Relaxed surfaces of NbCu3Po4 (P-43m)

Miller indices refer to the conventional cell with roughly a = 6.1 Å. A slab's termination, or an adsorbate's site, needn't be the most stable one. Unless it was free, the lattice is the bulk crystal's, which may come from another functional.

A (100) slab (18 Cu, 6 Nb and 24 Po atoms), relaxed in r2SCAN:
48
Lattice="8.623 0 0 0 8.623 0 0 0 33.0722" pbc="T T F"
Cu 0 0 7.834
Po 4.312 2.121 8.809
Po 4.312 6.502 8.809
Po 0 2.319 8.891
Po 0 6.304 8.891
Cu 2.206 2.144 10.438
Cu 6.417 2.144 10.438
Nb 4.312 4.312 10.418
Cu 2.206 6.479 10.438
Cu 6.417 6.479 10.438
Nb 0 0 10.491
Po 2.253 0 12.043
Po 6.37 0 12.043
Po 2.058 4.312 12.024
Po 6.565 4.312 12.024
Cu 0 0 13.491
Cu 4.312 4.312 13.474
Po 4.312 2.068 14.944
Po 4.312 6.555 14.944
Po 0 2.248 14.952
Po 0 6.375 14.952
Nb 0 0 16.539
Cu 2.158 2.154 16.536
Cu 6.465 2.154 16.536
Nb 4.312 4.312 16.533
Cu 2.158 6.469 16.536
Cu 6.465 6.469 16.536
Po 2.243 0 18.128
Po 6.38 0 18.128
Po 2.064 4.312 18.121
Po 6.559 4.312 18.121
Cu 0 0 19.598
Cu 4.312 4.312 19.581
Po 4.312 2.058 21.029
Po 0 2.253 21.049
Po 0 6.37 21.049
Po 4.312 6.565 21.029
Cu 2.168 2.105 22.634
Cu 6.455 2.105 22.634
Nb 4.312 4.312 22.582
Cu 2.168 6.518 22.634
Cu 6.455 6.518 22.634
Nb 0 0 22.654
Po 1.992 4.312 24.181
Po 6.631 4.312 24.181
Po 2.19 0 24.263
Po 6.433 0 24.263
Cu 4.312 4.312 25.238

A (100) slab (9 Cu, 3 Nb and 12 Po atoms), relaxed in r2SCAN with the first 11 atoms held:
24
Lattice="6.0974 0 0 0 6.0974 0 0 0 31.6117" pbc="T T F"
Po 1.588 1.588 12.027
Po 4.509 4.509 12.027
Cu 0 0 13.487
Po 4.509 1.588 14.948
Po 1.588 4.509 14.948
Nb 0 0 16.536
Cu 3.049 0 16.536
Cu 0 3.049 16.536
Po 1.588 1.588 18.124
Po 4.509 4.509 18.124
Cu 0 0 19.585
Cu 0 0 7.802
Po 4.449 1.649 8.823
Po 1.649 4.449 8.823
Cu 3.049 0 10.423
Cu 0 3.049 10.423
Nb 0 0 10.453
Po 4.494 1.603 21.012
Po 1.603 4.494 21.012
Nb 0 0 22.582
Cu 3.049 0 22.626
Cu 0 3.049 22.626
Po 1.534 1.534 24.207
Po 4.563 4.563 24.207

A (111) slab (9 Cu, 3 Nb and 12 Po atoms), relaxed in r2SCAN with the first 8 atoms held:
24
Lattice="8.623 0 0 4.3115 7.4678 0 0 0 23.5808" pbc="T T F"
Cu 4.312 0 10.91
Cu 2.156 3.734 10.91
Cu 6.467 3.734 10.91
Po 2.065 1.192 11.754
Po 6.558 1.192 11.754
Po 4.312 5.083 11.754
Po 8.623 4.979 11.901
Nb 4.312 2.489 12.671
Po 0 0 7.007
Cu 8.623 2.41 7.936
Cu 6.398 6.263 7.936
Cu 10.848 6.263 7.936
Po 4.312 0.136 8.237
Po 2.273 3.666 8.237
Po 6.35 3.666 8.237
Nb 8.623 4.979 9.147
Cu 2.15 1.241 14.424
Cu 6.473 1.241 14.424
Cu 4.312 4.985 14.424
Po 8.623 2.568 15.324
Po 6.535 6.184 15.324
Po 10.711 6.184 15.324
Po 4.312 2.489 15.434
Nb 0 0 16.085

A (311) slab (18 Cu, 6 Nb and 24 Po atoms), relaxed in r2SCAN with the first 23 atoms held:
48
Lattice="8.623 0 0 4.3115 14.2997 0 0 0 26.328" pbc="T T F"
Po 2.246 4.523 11.067
Po 6.377 4.523 11.067
Po 4.312 11.809 11.144
Po 8.623 11.645 11.221
Cu 4.312 0 11.584
Cu 2.156 7.15 11.584
Cu 6.467 7.15 11.584
Nb 8.623 5.2 12.503
Po 2.065 0.623 12.905
Po 6.558 0.623 12.905
Po 8.623 7.909 12.982
Po 4.312 7.745 13.059
Cu 2.156 3.25 13.423
Cu 6.467 3.25 13.423
Cu 4.312 10.4 13.423
Nb 4.312 1.3 14.342
Po 6.558 11.023 14.744
Po 10.688 11.023 14.744
Po 4.312 4.009 14.821
Po 8.623 3.845 14.898
Cu 8.623 6.5 15.261
Cu 6.467 13.65 15.261
Cu 10.779 13.65 15.261
Po 6.429 12.304 7.394
Po 10.817 12.304 7.394
Po 8.623 1.899 8.211
Cu 2.085 0.389 8.412
Cu 6.538 0.389 8.412
Nb 8.623 13.008 8.84
Po 6.492 8.397 9.21
Po 10.754 8.397 9.21
Po 4.311 1.46 9.334
Cu 6.466 11.016 9.735
Cu 10.78 11.016 9.735
Cu 8.623 3.568 10.159
Nb 4.311 9.095 10.659
Nb 4.312 11.671 16.17
Po 8.623 0.172 16.631
Po 2.24 7.095 16.647
Po 6.383 7.095 16.647
Cu 4.312 2.369 16.775
Po 8.623 14.121 16.784
Cu 6.507 9.754 17.103
Cu 10.739 9.754 17.103
Nb 8.623 7.885 17.892
Po 4.311 10.229 18.597
Po 8.623 10.481 18.602
Cu 4.312 12.786 18.558

A (211) slab (15 Cu, 5 Nb and 20 Po atoms), relaxed in r2SCAN with the first 16 atoms held:
40
Lattice="8.623 0 0 0 10.561 0 0 0 26.1381" pbc="T T F"
Cu 4.312 1.76 11.176
Nb 0 7.041 11.176
Po 0 9.792 11.176
Po 4.312 9.644 11.28
Po 2.065 2.603 12.369
Po 6.558 2.603 12.369
Cu 2.156 5.281 12.421
Cu 6.467 5.281 12.421
Nb 4.312 3.52 13.665
Po 4.312 6.271 13.665
Cu 0 8.801 13.665
Po 0 6.124 13.77
Cu 2.156 1.76 14.91
Cu 6.467 1.76 14.91
Po 2.246 9.644 14.858
Po 6.377 9.644 14.858
Po 2.111 9.631 7.374
Po 6.512 9.631 7.374
Po 0 3.046 7.525
Cu 2.087 1.593 7.966
Cu 6.536 1.593 7.966
Nb 4.312 0 8.685
Po 4.312 2.793 8.703
Cu 0 5.044 9.142
Po 2.253 6.114 9.877
Po 6.37 6.114 9.877
Cu 2.146 8.814 9.907
Cu 6.477 8.814 9.907
Po 0 2.801 16.1
Nb 0 10.531 16.147
Cu 4.312 5.302 16.157
Po 4.312 2.61 16.273
Po 2.075 6.119 17.418
Po 6.548 6.119 17.418
Cu 2.187 8.811 17.401
Cu 6.436 8.811 17.401
Cu 0 1.502 18.302
Nb 4.312 7.114 18.516
Po 4.312 9.793 18.722
Po 0 9.553 18.8
